Relaxed structures from a DFT study of the reaction Si-H + H2O → Si-OH + H2 of one molecule with one Si-H bond in hydrogenated amorphous silicon carbide (SiC:H) with 42% H (modelled as Si40C44H60)

They can include metastable forms, forms that only their symmetry keeps from distorting, and reference structures, such as a clean host or a free molecule. Many lattices were held, and may come from another functional. Learned potentials proposed many of the starting structures, and made any amorphous part.

A cell of the film after the reaction, with the volatile product taken out (44 C, 60 H, 1 O and 40 Si atoms), relaxed in r2SCAN+rVV10:
145
Lattice="11.5108 0.0147 0.3365 0.017 11.3964 0.351 0.337 0.3487 11.2962" pbc="T T T"
C 2.859 0.783 0.225
H 0.674 6.465 0.222
H 7.405 1.219 0.303
Si 1.093 1.458 0.385
C 4.115 3.748 0.511
H 6.631 8.016 0.486
H 3.178 4.314 0.568
H 8.927 6.175 0.553
C 8.01 0.474 0.869
Si 10.344 8.06 0.915
C 11.129 0.317 0.953
H 5.34 10.138 1.048
Si 9.583 1.468 1.181
H 6.918 5.357 1.361
H 4.482 3.58 1.528
C 9.431 6.553 1.452
Si 1.679 8.911 1.647
H 10.18 5.791 1.719
C 1.031 2.517 1.94
H 1.768 3.331 1.972
C 5.242 10.501 2.077
Si 6.716 0.151 2.233
H 1.907 5.702 2.154
H 4.704 6.684 2.221
Si 3.565 11.427 2.196
H 6.702 8.456 2.323
H 6.198 1.543 2.436
H 11.557 2.994 2.41
H 7.752 4.26 2.445
C 7.159 5.186 2.42
C 11.229 8.897 2.384
H 9.618 1.975 2.585
Si 2.313 7.044 2.653
H 8.288 8.988 2.735
Si 11.016 10.676 2.815
H 6.221 4.996 2.936
Si 8.284 6.634 2.883
C 2.756 9.865 2.869
H 3.763 2.256 3.042
C 4.182 7.191 3.048
C 7.477 8.317 3.083
C 3.34 1.261 3.224
Si 4.423 9.109 3.153
H 9.635 10.846 3.316
Si 1.49 1.465 3.488
H 11.391 4.941 3.765
C 0.634 11.163 3.966
H 3.827 0.864 4.123
C 1.233 7.72 4.134
H 4.116 4.789 4.242
H 1.886 5.066 4.244
Si 10.875 8.082 4.154
C 7.287 11.014 4.311
C 9.384 6.64 4.402
Si 1.803 9.687 4.438
H 8.323 11.327 4.449
H 6.662 0.237 4.638
H 0.606 3.409 4.581
Si 4.518 6.179 4.636
H 8.533 3.713 4.719
Si 6.923 9.204 4.674
H 6.477 4.785 4.852
Si 10.452 5.233 4.889
C 5.075 9.251 4.891
H 9.779 0.415 5.034
C 1.219 2.606 5
H 9.992 2.754 4.988
H 2.207 3.071 5.138
Si 1.599 6.201 5.146
C 9.474 3.671 5.286
C 6.282 5.759 5.317
H 4.81 8.283 5.348
C 10.592 9.153 5.724
Si 11.008 11.029 5.711
H 4.536 0.332 5.772
Si 7.985 6.581 5.753
C 3.201 6.597 6.014
C 7.567 8.317 6.225
H 5.981 5.474 6.339
C 2.521 9.807 6.339
Si 4.401 10.255 6.305
C 11.489 5.917 6.353
H 8.251 11.447 6.478
Si 0.587 2.127 6.719
H 3.429 5.86 6.801
Si 11.404 7.779 6.939
Si 9.079 9.139 6.854
C 11.548 0.337 7.008
Si 2.332 8.034 6.956
Si 9.165 3.814 7.11
C 8.461 5.561 7.324
C 8.472 10.889 7.392
H 5.407 7.108 7.474
Si 0.267 4.904 7.56
H 7.888 1.987 7.709
O 7.901 2.952 7.726
H 1.72 4.585 7.669
H 7.46 5.241 7.671
Si 6.388 8.196 7.685
C 5.488 9.821 7.821
Si 1.539 10.776 7.8
H 3.797 0.416 7.862
H 6.354 0.986 7.912
C 10.796 3.334 7.95
C 10.024 8.075 8.185
C 2.853 0.312 8.415
H 4.487 3.03 8.358
Si 6.876 10.983 8.393
Si 9.993 11.379 8.371
Si 2.181 2.069 8.516
Si 8.893 6.718 8.725
H 4.849 9.79 8.714
C 2.729 7.778 8.765
H 2.555 6.706 8.949
H 3.799 7.942 8.943
C 3.654 3.1 9.071
H 11.512 5.763 9.086
H 3.387 4.162 9.16
C 7.337 7.637 9.239
Si 10.431 9.421 9.398
C 0.663 10.052 9.358
C 9.937 0.873 9.622
Si 10.679 2.604 9.713
H 6.661 6.904 9.711
C 0.919 2.032 9.865
H 9.369 5.94 9.903
Si 1.709 8.693 10.043
C 7.25 10.628 10.166
H 11.508 6.979 10.436
H 4.809 11 10.387
Si 3.363 11.191 10.541
H 5.64 1.948 10.637
Si 7.72 8.872 10.603
H 6.398 11.005 10.731
Si 11.607 11.699 10.718
Si 4.271 2.534 10.789
C 0.524 7.552 10.865
Si 8.805 11.208 11.004
C 9.515 9.387 11.059
H 8.9 3.657 11.161
C 9.939 3.316 11.279
H 5.186 4.732 11.293
C 2.786 9.554 11.254
H 3.719 8.982 11.423
H 10.521 4.153 11.685

A cell of the film with the gas or its products, at a minimum along the reaction's path (44 C, 62 H, 1 O and 40 Si atoms), relaxed in r2SCAN+rVV10:
147
Lattice="11.5108 0.0147 0.3365 0.017 11.3964 0.351 0.337 0.3487 11.2962" pbc="T T T"
C 2.863 0.722 0.274
H 0.683 6.412 0.26
H 7.427 1.183 0.356
Si 1.102 1.396 0.436
H 10.275 3.723 0.458
H 3.037 4.265 0.547
H 6.631 7.984 0.509
C 3.991 3.725 0.581
H 8.921 6.135 0.582
C 8.028 0.427 0.911
C 11.146 0.25 0.996
Si 10.353 8.008 0.951
H 5.356 10.085 1.086
Si 9.611 1.398 1.236
H 6.914 5.287 1.408
C 9.434 6.501 1.481
H 4.271 3.582 1.629
H 10.18 5.732 1.736
Si 1.695 8.854 1.687
C 1.035 2.455 1.991
H 1.763 3.277 2.021
C 5.257 10.448 2.116
H 1.918 5.647 2.201
Si 3.578 11.369 2.24
Si 6.729 0.098 2.274
H 4.719 6.628 2.261
H 6.71 8.394 2.358
C 11.243 8.836 2.423
H 6.212 1.49 2.479
H 11.557 2.923 2.466
H 7.778 4.201 2.479
C 7.175 5.12 2.463
H 9.64 1.902 2.64
Si 2.328 6.988 2.694
H 8.296 8.928 2.768
Si 8.294 6.575 2.919
C 2.771 9.807 2.91
Si 11.034 10.613 2.859
H 6.247 4.918 2.992
H 3.782 2.196 3.089
C 4.197 7.137 3.088
C 7.485 8.257 3.118
Si 4.438 9.054 3.193
C 3.355 1.202 3.267
H 9.652 10.787 3.358
Si 1.506 1.407 3.534
H 11.426 4.914 3.796
C 0.651 11.107 4.008
H 3.84 0.802 4.166
C 1.248 7.668 4.175
Si 10.889 8.029 4.194
H 4.127 4.736 4.283
H 1.905 5.013 4.289
C 7.305 10.956 4.349
C 9.398 6.586 4.436
Si 1.82 9.632 4.48
H 8.341 11.267 4.487
H 0.647 3.365 4.63
H 6.683 0.177 4.68
H 8.578 3.649 4.727
Si 4.529 6.126 4.675
Si 6.938 9.146 4.71
H 6.478 4.723 4.917
Si 10.479 5.188 4.918
C 5.089 9.2 4.931
C 1.247 2.551 5.048
H 10.042 2.702 4.995
H 9.8 0.37 5.068
H 2.241 3.002 5.188
Si 1.616 6.15 5.188
C 9.519 3.616 5.292
C 6.29 5.708 5.36
H 4.82 8.235 5.39
H 4.542 0.29 5.8
Si 7.998 6.52 5.787
C 10.608 9.102 5.762
Si 11.024 10.979 5.752
C 3.217 6.548 6.056
C 7.585 8.26 6.262
Si 4.419 10.213 6.343
H 5.988 5.455 6.391
C 11.505 5.867 6.392
C 2.538 9.758 6.379
H 8.282 11.417 6.515
Si 0.611 2.074 6.765
H 3.447 5.812 6.844
Si 9.091 9.091 6.887
Si 11.419 7.73 6.976
Si 2.349 7.985 6.996
C 11.564 0.288 7.05
Si 9.2 3.724 7.121
C 8.462 5.477 7.352
C 8.495 10.841 7.419
H 5.405 7.094 7.506
H 8.157 2.76 7.584
Si 0.281 4.862 7.604
H 1.735 4.556 7.733
H 7.46 5.182 7.711
Si 6.402 8.167 7.72
Si 1.553 10.724 7.841
H 3.811 0.361 7.907
H 6.415 0.996 7.946
C 5.517 9.805 7.855
C 10.823 3.285 7.998
C 10.033 8.021 8.219
H 4.515 2.925 8.411
Si 6.908 10.98 8.418
Si 10 11.34 8.407
Si 2.2 2.015 8.567
Si 8.893 6.664 8.741
H 4.88 9.771 8.75
C 2.747 7.734 8.804
C 2.884 11.654 8.81
H 2.588 6.661 8.99
H 3.814 7.914 8.982
C 3.682 3.035 9.12
H 11.504 5.722 9.124
H 3.451 4.107 9.18
C 7.347 7.59 9.267
Si 10.439 9.373 9.433
C 0.673 9.999 9.397
H 6.854 3.285 9.65
C 9.952 0.828 9.664
H 6.669 6.856 9.733
Si 10.704 2.55 9.762
C 0.937 1.976 9.914
O 6.89 4.232 9.853
H 9.353 5.87 9.925
H 7.832 4.432 9.957
Si 1.721 8.641 10.082
C 7.268 10.593 10.193
H 4.825 10.958 10.436
H 11.521 6.928 10.472
Si 7.729 8.831 10.627
Si 3.377 11.138 10.586
H 5.634 1.929 10.764
H 6.412 10.963 10.759
Si 11.621 11.642 10.76
Si 4.251 2.501 10.867
C 0.535 7.499 10.902
Si 8.818 11.162 11.042
C 9.525 9.34 11.095
C 9.993 3.262 11.35
H 8.959 3.629 11.318
C 2.8 9.499 11.294
H 5.091 4.703 11.406
H 3.731 8.923 11.458

A cell of the film with the gas or its products, at a minimum along the reaction's path (44 C, 62 H, 1 O and 40 Si atoms), relaxed in r2SCAN+rVV10:
147
Lattice="11.5108 0.0147 0.3365 0.017 11.3964 0.351 0.337 0.3487 11.2962" pbc="T T T"
C 2.893 0.765 0.346
H 0.702 6.446 0.339
H 7.435 1.203 0.426
Si 1.127 1.435 0.507
H 10.222 3.786 0.51
C 4.052 3.774 0.619
H 3.1 4.317 0.612
H 6.651 8.024 0.59
H 8.952 6.161 0.67
C 8.043 0.457 0.984
Si 10.373 8.044 1.031
C 11.163 0.296 1.071
H 5.378 10.12 1.162
Si 9.617 1.446 1.298
H 6.947 5.317 1.491
C 9.46 6.535 1.569
H 4.371 3.644 1.658
H 10.211 5.772 1.827
Si 1.712 8.894 1.765
C 1.059 2.496 2.062
H 1.79 3.316 2.093
H 0.071 2.95 2.196
C 5.277 10.48 2.193
H 1.935 5.685 2.273
H 4.736 6.662 2.337
Si 3.601 11.407 2.314
Si 6.751 0.127 2.352
H 6.725 8.418 2.441
C 7.199 5.148 2.548
C 11.26 8.878 2.502
H 6.235 1.519 2.558
H 7.799 4.228 2.569
H 9.65 1.956 2.701
Si 2.345 7.026 2.769
H 8.31 8.957 2.846
Si 11.051 10.657 2.934
Si 8.316 6.607 3.003
C 2.79 9.845 2.988
H 3.796 2.24 3.145
H 6.267 4.952 3.071
C 4.214 7.171 3.163
C 7.502 8.285 3.2
C 3.378 1.245 3.336
Si 4.457 9.089 3.27
H 9.67 10.831 3.436
Si 1.528 1.445 3.606
H 11.43 4.927 3.878
C 0.671 11.145 4.083
H 3.869 0.858 4.237
C 1.266 7.701 4.251
Si 10.909 8.067 4.273
H 4.151 4.771 4.358
H 1.918 5.047 4.361
C 7.324 10.984 4.427
C 9.415 6.617 4.524
Si 1.839 9.669 4.558
H 8.36 11.294 4.567
H 0.656 3.395 4.703
H 6.701 0.204 4.757
H 8.573 3.687 4.833
Si 4.547 6.163 4.751
Si 6.955 9.177 4.789
H 5.906 2.568 4.971
H 6.501 4.77 4.99
Si 10.492 5.217 5.002
C 5.107 9.229 5.009
H 9.818 0.402 5.148
C 1.266 2.587 5.12
H 10.037 2.732 5.089
H 2.257 3.047 5.256
Si 1.633 6.184 5.262
C 9.519 3.648 5.389
C 6.308 5.75 5.439
H 4.838 8.263 5.467
H 5.941 2.333 5.68
C 10.628 9.135 5.841
Si 11.044 11.014 5.828
H 4.534 0.315 5.86
Si 8.013 6.557 5.874
C 3.233 6.577 6.132
C 7.603 8.295 6.344
Si 4.435 10.247 6.417
H 6 5.483 6.464
C 11.522 5.897 6.471
C 2.555 9.784 6.458
H 8.285 11.431 6.591
Si 0.638 2.106 6.838
H 3.461 5.837 6.916
Si 9.113 9.123 6.967
C 11.587 0.322 7.126
Si 11.436 7.761 7.057
Si 2.365 8.014 7.076
Si 9.24 3.781 7.217
C 8.474 5.513 7.454
C 8.514 10.867 7.499
H 5.422 7.131 7.587
H 8.201 2.831 7.725
Si 0.318 4.895 7.682
H 1.771 4.583 7.792
H 7.467 5.212 7.8
Si 6.42 8.203 7.8
C 5.538 9.842 7.932
Si 1.576 10.757 7.919
H 3.836 0.406 7.988
O 6.302 1.138 7.955
H 6.953 1.857 8.006
C 10.855 3.322 8.077
C 10.048 8.053 8.298
C 2.89 0.289 8.534
H 4.534 2.927 8.475
Si 6.924 11.005 8.488
Si 10.024 11.369 8.481
Si 2.224 2.045 8.64
Si 8.917 6.697 8.844
H 4.901 9.808 8.827
C 2.767 7.766 8.885
H 2.613 6.693 9.076
H 3.834 7.951 9.059
C 3.706 3.066 9.183
H 3.474 4.138 9.235
H 11.552 5.755 9.204
C 7.363 7.623 9.352
Si 10.461 9.406 9.51
C 0.694 10.032 9.474
C 9.975 0.861 9.736
Si 10.728 2.584 9.836
H 6.678 6.9 9.828
C 0.96 2.012 9.987
H 9.394 5.923 10.024
Si 1.741 8.676 10.162
C 7.291 10.625 10.259
H 4.846 10.979 10.514
H 11.538 6.965 10.553
Si 7.75 8.87 10.708
Si 3.4 11.174 10.659
H 5.683 1.99 10.828
H 6.429 10.998 10.814
Si 11.642 11.679 10.835
Si 4.292 2.533 10.922
C 0.554 7.535 10.983
Si 8.837 11.197 11.114
C 9.546 9.373 11.172
H 8.94 3.64 11.282
C 9.978 3.298 11.397
H 5.132 4.764 11.42
C 2.817 9.539 11.373
H 3.749 8.965 11.542

A cell of the film after the reaction, with the volatile product taken out (44 C, 60 H, 1 O and 40 Si atoms), relaxed in r2SCAN+rVV10:
145
Lattice="11.5108 0.0147 0.3365 0.017 11.3964 0.351 0.337 0.3487 11.2962" pbc="T T T"
C 2.893 0.764 0.346
H 0.702 6.447 0.339
H 7.434 1.203 0.427
Si 1.127 1.435 0.507
H 10.221 3.786 0.51
C 4.058 3.77 0.62
H 3.107 4.316 0.617
H 6.65 8.027 0.589
H 8.951 6.162 0.671
C 8.043 0.456 0.985
Si 10.373 8.045 1.031
C 11.162 0.296 1.071
H 5.378 10.122 1.163
Si 9.617 1.446 1.298
H 6.944 5.327 1.49
C 9.46 6.537 1.569
H 4.379 3.638 1.658
H 10.21 5.773 1.828
Si 1.712 8.894 1.766
C 1.06 2.496 2.061
H 1.79 3.316 2.093
H 0.071 2.95 2.195
C 5.278 10.481 2.194
H 1.935 5.684 2.274
H 4.736 6.662 2.337
Si 3.601 11.407 2.314
Si 6.751 0.129 2.353
H 6.728 8.423 2.44
C 7.196 5.155 2.546
C 11.261 8.878 2.502
H 6.235 1.521 2.559
H 7.796 4.234 2.564
H 9.65 1.956 2.701
Si 2.345 7.025 2.769
H 8.313 8.962 2.846
Si 11.051 10.657 2.934
Si 8.316 6.61 3.003
C 2.791 9.845 2.988
H 3.797 2.24 3.147
H 6.265 4.957 3.07
C 4.214 7.17 3.164
C 7.505 8.29 3.2
C 3.377 1.245 3.337
Si 4.457 9.089 3.271
H 9.67 10.83 3.436
Si 1.528 1.445 3.606
H 11.431 4.928 3.878
C 0.671 11.145 4.084
H 3.868 0.857 4.237
C 1.266 7.702 4.251
Si 10.909 8.066 4.273
H 4.146 4.769 4.358
H 1.917 5.048 4.362
C 7.323 10.988 4.429
C 9.414 6.616 4.524
Si 1.839 9.669 4.558
H 8.359 11.297 4.568
H 0.655 3.395 4.704
H 6.701 0.21 4.761
H 8.577 3.687 4.831
Si 4.545 6.159 4.752
Si 6.955 9.179 4.79
H 6.494 4.754 4.994
Si 10.493 5.217 5.002
C 5.107 9.229 5.01
H 9.818 0.402 5.148
C 1.265 2.587 5.12
H 10.04 2.732 5.09
H 2.255 3.048 5.256
Si 1.632 6.184 5.263
C 9.521 3.648 5.389
C 6.306 5.737 5.442
H 4.839 8.263 5.468
C 10.627 9.135 5.841
Si 11.044 11.013 5.829
H 4.543 0.318 5.859
Si 8.012 6.552 5.874
C 3.233 6.577 6.133
C 7.602 8.291 6.343
Si 4.436 10.249 6.417
H 5.997 5.48 6.468
C 11.522 5.898 6.471
C 2.556 9.785 6.457
H 8.287 11.429 6.591
Si 0.638 2.106 6.839
H 3.46 5.838 6.918
Si 9.112 9.12 6.967
C 11.586 0.322 7.126
Si 11.436 7.761 7.057
Si 2.366 8.015 7.076
Si 9.241 3.78 7.218
C 8.474 5.511 7.455
C 8.515 10.864 7.499
H 5.422 7.129 7.588
H 8.204 2.828 7.724
Si 0.318 4.895 7.682
H 1.771 4.584 7.792
H 7.468 5.21 7.803
Si 6.42 8.202 7.801
O 6.298 1.136 7.945
C 5.538 9.842 7.932
Si 1.577 10.757 7.919
H 3.836 0.407 7.988
H 6.943 1.86 7.976
C 10.856 3.322 8.077
C 10.048 8.052 8.298
C 2.89 0.289 8.534
H 4.533 2.928 8.476
Si 6.923 11.007 8.485
Si 10.023 11.369 8.481
Si 2.224 2.045 8.641
Si 8.916 6.697 8.845
H 4.901 9.807 8.827
C 2.767 7.766 8.885
H 2.612 6.693 9.075
H 3.834 7.95 9.059
C 3.706 3.066 9.184
H 3.473 4.137 9.237
H 11.553 5.755 9.204
C 7.363 7.623 9.352
Si 10.461 9.406 9.51
C 0.694 10.032 9.474
C 9.975 0.86 9.736
Si 10.728 2.584 9.836
H 6.678 6.901 9.829
C 0.96 2.011 9.987
H 9.394 5.923 10.025
Si 1.741 8.676 10.162
C 7.29 10.627 10.258
H 4.846 10.978 10.515
H 11.538 6.965 10.553
Si 7.749 8.872 10.707
Si 3.4 11.174 10.66
H 5.682 1.986 10.826
H 6.429 11 10.813
Si 11.642 11.678 10.835
Si 4.293 2.531 10.921
C 0.554 7.535 10.983
Si 8.836 11.197 11.114
C 9.545 9.374 11.172
H 8.939 3.639 11.282
C 9.978 3.298 11.397
H 5.137 4.76 11.421
C 2.817 9.538 11.374
H 3.749 8.964 11.543

A cell of the film after the reaction, with the volatile product taken out (44 C, 60 H, 1 O and 40 Si atoms), relaxed in r2SCAN+rVV10:
145
Lattice="11.5108 0.0147 0.3365 0.017 11.3964 0.351 0.337 0.3487 11.2962" pbc="T T T"
C 2.892 0.763 0.347
H 0.697 6.447 0.337
H 7.432 1.207 0.429
Si 1.127 1.435 0.507
H 10.221 3.787 0.511
C 4.088 3.755 0.63
H 3.142 4.306 0.65
H 6.646 8.03 0.59
H 8.948 6.161 0.673
C 8.041 0.459 0.986
Si 10.369 8.046 1.032
C 11.161 0.296 1.071
H 5.377 10.121 1.164
Si 9.615 1.447 1.3
H 6.936 5.333 1.493
C 9.457 6.537 1.57
H 4.428 3.611 1.66
H 10.208 5.775 1.829
Si 1.709 8.893 1.767
C 1.06 2.496 2.061
H 1.792 3.315 2.093
H 0.072 2.953 2.195
C 5.276 10.481 2.196
H 1.934 5.684 2.275
H 4.734 6.662 2.339
Si 3.599 11.407 2.315
Si 6.749 0.13 2.354
H 6.717 8.412 2.445
C 7.193 5.157 2.548
C 11.258 8.879 2.502
H 6.232 1.522 2.56
H 7.792 4.236 2.56
H 9.649 1.957 2.702
Si 2.343 7.025 2.77
H 8.301 8.964 2.837
Si 11.048 10.658 2.935
Si 8.315 6.61 3.005
C 2.788 9.845 2.989
H 3.795 2.239 3.149
H 6.263 4.958 3.074
C 4.212 7.171 3.166
C 7.5 8.289 3.2
C 3.375 1.244 3.338
Si 4.455 9.089 3.272
H 9.667 10.83 3.436
Si 1.526 1.446 3.607
H 11.429 4.928 3.879
C 0.669 11.145 4.084
H 3.865 0.855 4.238
C 1.264 7.702 4.252
Si 10.908 8.067 4.273
H 4.142 4.769 4.359
H 1.915 5.048 4.364
C 7.321 10.989 4.43
C 9.411 6.616 4.526
Si 1.837 9.669 4.559
H 8.358 11.297 4.569
H 0.653 3.395 4.705
H 6.7 0.211 4.763
H 8.574 3.686 4.833
Si 4.543 6.159 4.753
Si 6.953 9.179 4.791
H 6.491 4.751 5.002
Si 10.49 5.217 5.003
C 5.105 9.229 5.011
H 9.816 0.403 5.148
C 1.264 2.588 5.12
H 10.038 2.732 5.092
H 2.254 3.049 5.256
Si 1.63 6.185 5.264
C 9.519 3.648 5.391
C 6.303 5.736 5.445
H 4.836 8.264 5.47
C 10.624 9.135 5.841
Si 11.042 11.014 5.83
H 4.539 0.32 5.858
Si 8.009 6.552 5.876
C 3.23 6.578 6.134
C 7.6 8.291 6.344
Si 4.434 10.25 6.418
H 5.993 5.484 6.473
C 11.52 5.899 6.472
C 2.553 9.786 6.458
H 8.285 11.428 6.59
Si 0.637 2.107 6.84
H 3.457 5.838 6.919
Si 9.109 9.121 6.968
C 11.585 0.323 7.127
Si 11.434 7.762 7.057
Si 2.363 8.016 7.076
Si 9.24 3.781 7.22
C 8.472 5.511 7.457
C 8.514 10.864 7.499
H 5.418 7.131 7.591
H 8.203 2.829 7.727
Si 0.317 4.896 7.682
H 1.771 4.583 7.79
H 7.466 5.208 7.805
Si 6.417 8.204 7.802
O 6.304 1.141 7.941
C 5.537 9.844 7.932
Si 1.575 10.758 7.92
H 3.834 0.406 7.99
H 6.954 1.862 7.968
C 10.855 3.323 8.078
C 10.046 8.052 8.299
C 2.888 0.289 8.536
H 4.529 2.944 8.479
Si 6.923 11.01 8.484
Si 10.022 11.37 8.48
Si 2.223 2.046 8.642
Si 8.914 6.698 8.846
H 4.9 9.812 8.828
C 2.764 7.767 8.885
H 2.607 6.694 9.074
H 3.83 7.95 9.06
C 3.701 3.07 9.19
H 11.555 5.757 9.205
H 3.46 4.139 9.253
C 7.361 7.624 9.353
Si 10.459 9.407 9.511
C 0.691 10.033 9.474
C 9.973 0.862 9.736
Si 10.727 2.585 9.837
H 6.676 6.904 9.831
C 0.958 2.011 9.988
H 9.392 5.924 10.026
Si 1.737 8.676 10.162
C 7.287 10.63 10.257
H 4.843 10.974 10.516
H 11.532 6.967 10.552
Si 7.747 8.874 10.707
Si 3.397 11.172 10.661
H 5.681 1.968 10.813
H 6.425 11.003 10.811
Si 11.639 11.679 10.836
Si 4.297 2.524 10.921
C 0.549 7.536 10.982
Si 8.833 11.2 11.114
C 9.542 9.376 11.172
H 8.939 3.641 11.284
C 9.977 3.299 11.398
H 5.162 4.744 11.422
C 2.813 9.537 11.375
H 3.745 8.962 11.543

A cell of the film with the gas or its products, at a minimum along the reaction's path (44 C, 62 H, 1 O and 40 Si atoms), relaxed in r2SCAN+rVV10:
147
Lattice="10.943 0.0954 0.0464 0.0958 11.2304 -0.11 0.0471 -0.1086 11.5707" pbc="T T T"
Si 8.432 5.688 0.048
H 0.797 7.196 0.004
Si 9.623 3.046 0.05
C 7.911 3.898 0.079
H 7.21 7.84 0.091
H 7.921 10.815 0.129
H 1.676 3.182 0.199
C 6.929 6.786 0.221
H 5.635 10.922 0.264
Si 4.132 4.31 0.408
O 3.199 0.941 0.526
H 2.609 1.704 0.523
H 10.084 9.553 0.455
C 10.868 10.306 0.586
Si 1.607 9.399 0.737
C 1.421 7.552 0.827
Si 3.116 6.797 0.857
H 10.65 5.822 1.049
H 2.966 3.817 1.195
C 4.526 7.995 1.181
C 7.001 1.74 1.535
C 9.641 5.836 1.475
H 10.63 10.893 1.484
H 6.016 1.251 1.579
Si 6.976 3.656 1.71
C 5.429 4.788 1.694
Si 5.888 6.706 1.741
C 10.186 2.894 1.839
H 0.934 7.262 1.76
H 0.335 2.715 1.858
H 9.522 6.817 1.933
H 3.056 5.87 2.021
H 2.739 11.022 2.198
H 9.775 2.013 2.347
C 2.447 9.974 2.297
H 7.545 1.319 2.395
H 4.924 4.494 2.622
Si 9.606 4.453 2.734
H 10.209 8.478 2.747
Si 3.909 8.888 2.687
H 7.728 7.613 3.035
H 1.746 9.896 3.136
C 7.847 4.185 3.326
H 4.664 1.058 3.445
C 6.777 7.167 3.38
H 3.332 7.711 3.438
H 10.557 4.739 3.848
C 10.416 8.139 3.767
H 9.398 0.126 3.869
H 10.162 7.085 3.864
H 0.559 8.125 3.876
C 5.031 9.633 3.935
H 7.889 3.29 3.974
H 4.692 5.544 4.004
H 0.225 10.835 4.016
H 2.172 1.329 4.166
H 5.416 2.724 4.295
H 7.56 0.361 4.429
Si 7.085 5.608 4.365
Si 5.131 0.169 4.535
C 10.176 10.978 4.53
Si 6.262 8.472 4.695
C 5.263 5.328 4.917
H 2.734 3.622 5.037
Si 9.653 9.26 5.029
C 6.826 0.568 5.215
H 9.313 5.752 5.252
H 2.518 8.964 5.317
Si 5.049 3.574 5.445
H 2.974 6.585 5.395
H 6.91 1.629 5.456
C 7.826 9.091 5.528
Si 3.922 9.447 5.482
Si 2.55 1.343 5.611
H 9.854 2.248 5.654
H 1.036 5.707 5.799
C 8.354 5.902 5.769
C 3.209 3.128 5.914
C 3.873 0.074 5.956
Si 10.195 0.875 6.12
H 0.351 4.112 6.084
Si 4.285 6.429 6.089
C 5.058 8.109 6.241
H 1.363 10.816 6.17
Si 7.454 10.695 6.541
C 1.089 0.641 6.579
C 0.881 4.942 6.568
Si 8.463 7.67 6.643
H 0.154 7.957 6.727
C 10.154 8.605 6.725
C 6.323 3.6 6.822
Si 7.995 4.495 7.065
H 6.546 2.591 7.18
Si 2.493 4.285 7.274
H 0.219 5.35 7.34
C 8.992 0.228 7.481
H 10.068 3.044 7.489
Si 4.558 0.336 7.648
H 5.333 1.572 7.56
C 3.883 5.511 7.675
C 6.024 10.338 7.847
C 9.146 3.234 8.05
H 1.446 7.045 7.992
Si 5.785 8.437 7.967
H 2.867 9.374 8.086
Si 9.97 9.919 8.105
Si 5.193 4.25 8.186
C 7.514 7.71 8.271
Si 1.411 0.586 8.412
Si 7.784 5.915 8.815
Si 8.718 1.553 8.892
H 0.567 1.674 8.943
H 9.503 3.848 8.884
C 3.26 0.806 9.012
C 2.208 3.638 9.017
C 1.742 7.243 9.027
C 0.555 10.336 9.032
H 1.278 3.099 9.166
Si 3.466 6.503 9.236
Si 1.932 9.086 9.242
Si 3.793 2.667 9.344
Si 8.241 9.097 9.432
C 6.338 4.881 9.5
C 4.897 7.712 9.507
Si 6.593 10.842 9.538
H 2.125 4.533 9.643
H 10.07 5.314 9.735
H 1.001 6.763 9.671
C 7.073 1.425 9.82
C 9.253 5.995 9.978
H 9.664 7.008 9.972
Si 6.589 3.23 10.413
Si 5.633 6.253 10.514
Si 3.503 -0.044 10.712
C 9.568 1.336 10.661
Si 10.936 0.097 10.805
H 8.693 8.595 10.752
C 2.764 9.531 10.82
C 4.825 2.848 10.939
C 5.323 10.484 10.852
H 1.234 0.768 11.003
H 10.603 3.884 10.973
C 3.841 5.732 10.968
Si 4.513 8.8 11.027
H 1.388 2.603 11.296
Si 7.895 0.928 11.49
H 4.836 1.953 11.557
